Relaxed structures: Pm-3m NiAl(110) on I-42d ZnSnP2(110)

4 cells of NiAl(110) on 1 of ZnSnP2(110), with [1-1-2] along [1-11]; the film is strained by −1.3% and −1.5% in the plane and +0.8% along its normal. The learned potential PET-MAD placed the film on the substrate, for up to three pairs of terminations. DFT then relaxed up to 6 Å on each side of the interface, with the rest of the substrate held and the rest of the film rigid, and the same atoms of each slab alone.

The interface (24 Al, 24 Ni, 24 P, 12 Sn and 12 Zn atoms), relaxed in r2SCAN+rVV10:
96
Lattice="6.9057 0 0 -2.3148 6.5062 0 0 0 48" pbc="T T F"
P 5.887 0.788 6.834
P 1.235 3.892 6.77
Zn -0.829 3.083 7.428
Sn 1.399 6.217 7.394
Zn 2.241 3.29 8.866
P 4.525 3.985 8.921
Sn -2.284 6.495 8.981
P 2.356 0.92 9.092
P 1.199 4.122 10.88
Sn 5.744 3.244 10.997
Zn 1.151 6.502 11.007
P 5.72 0.732 11.08
P 2.25 0.742 12.893
Zn 0 0 12.98
Sn 2.296 3.253 12.98
P 4.646 4.138 13.067
P 5.803 0.884 14.884
Sn 3.453 0 14.971
Zn -1.157 3.253 14.971
P 1.093 3.995 15.058
P 4.546 3.995 16.874
Sn 0 0 16.961
P 2.351 0.884 17.048
Zn 2.296 3.253 16.961
P 1.193 4.138 18.865
Zn 3.453 0 18.952
P 5.703 0.742 19.039
Sn -1.157 3.253 18.952
Zn 0 0 20.943
P 2.25 0.742 20.856
Sn 2.296 3.253 20.943
P 4.646 4.138 21.03
P 5.803 0.884 22.846
Sn 3.453 0 22.934
Zn -1.157 3.253 22.934
P 1.093 3.995 23.021
P 4.536 3.974 24.819
Zn 2.305 3.225 24.886
Sn 4.579 6.486 24.937
P 2.342 0.873 25.025
P 1.186 4.151 26.73
Sn -1.134 3.228 26.877
Zn 1.115 6.501 26.936
P 5.693 0.709 27.038
P 2.35 0.75 28.938
Sn 2.116 3.283 28.889
Zn 6.825 0.023 28.962
P 4.68 4.111 28.973
Al 5.51 2.774 30.887
Al 0.899 6.059 30.937
Al 0.857 1.21 31.046
Ni -1.484 5.208 31
Ni 3.162 1.95 31.1
Ni 0.924 3.651 31.099
Ni 5.521 0.383 31.151
Al 3.159 4.501 31.163
Ni 2.017 0.374 33.03
Ni 4.351 3.594 33.028
Al -0.298 4.456 33.033
Al 4.323 1.192 33.073
Ni -0.268 2.031 33.062
Al 2.037 2.813 33.093
Ni 1.994 5.284 33.092
Al 4.338 6.06 33.09
Ni 5.47 0.366 35.097
Al 0.875 1.191 35.101
Ni 3.184 2.012 35.107
Al 5.479 2.816 35.104
Ni 0.866 3.635 35.089
Al 3.178 4.438 35.1
Ni -1.429 5.262 35.095
Al 0.853 6.075 35.11
Ni 2.018 0.363 37.147
Al 4.318 1.176 37.138
Ni -0.287 1.989 37.147
Al 2.013 2.803 37.138
Ni 4.314 3.616 37.147
Al -0.292 4.429 37.138
Ni 2.009 5.242 37.147
Al 4.308 6.056 37.138
Ni 5.47 0.364 39.131
Ni 3.165 1.99 39.131
Ni 0.86 3.617 39.131
Ni -1.445 5.243 39.131
Al 0.865 1.177 39.182
Al 5.466 2.804 39.182
Al 3.16 4.43 39.182
Al 0.855 6.057 39.182
Ni 2.021 0.367 41.118
Ni -0.284 1.994 41.118
Ni 4.316 3.62 41.118
Ni 2.011 5.247 41.118
Al 4.32 1.181 41.275
Al 2.015 2.808 41.275
Al -0.29 4.434 41.275
Al 4.31 6.061 41.275

The strained slab of Pm-3m NiAl(110) alone (24 Al and 24 Ni atoms), relaxed in r2SCAN+rVV10:
48
Lattice="6.9057 0 0 -2.3148 6.5062 0 0 0 24" pbc="T T F"
Al 0.877 1.169 6.803
Al 5.478 2.796 6.803
Al 3.173 4.423 6.803
Al 0.868 6.049 6.803
Ni 5.483 0.356 7.02
Ni 3.178 1.983 7.02
Ni 0.872 3.609 7.02
Ni -1.433 5.236 7.02
Al 4.33 1.169 8.94
Al 2.025 2.796 8.94
Al -0.28 4.422 8.94
Al 4.32 6.049 8.94
Ni 2.03 0.356 8.95
Ni -0.275 1.982 8.95
Ni 4.325 3.609 8.95
Ni 2.02 5.236 8.95
Ni 5.482 0.355 10.967
Al 0.877 1.169 10.98
Ni 3.177 1.982 10.967
Al 5.478 2.795 10.98
Ni 0.872 3.608 10.967
Al 3.172 4.422 10.98
Ni -1.433 5.235 10.967
Al 0.867 6.048 10.98
Ni 2.03 0.355 13.018
Al 4.329 1.169 13.009
Ni -0.275 1.981 13.018
Al 2.024 2.795 13.009
Ni 4.325 3.608 13.018
Al -0.281 4.422 13.009
Ni 2.02 5.234 13.018
Al 4.32 6.048 13.009
Ni 5.482 0.356 15.002
Ni 3.177 1.982 15.002
Ni 0.872 3.609 15.002
Ni -1.433 5.236 15.002
Al 0.877 1.169 15.053
Al 5.477 2.796 15.053
Al 3.172 4.423 15.053
Al 0.867 6.049 15.053
Ni 2.032 0.359 16.989
Ni -0.273 1.986 16.989
Ni 4.328 3.612 16.989
Ni 2.023 5.239 16.989
Al 4.331 1.173 17.146
Al 2.026 2.8 17.146
Al -0.279 4.426 17.146
Al 4.322 6.053 17.146
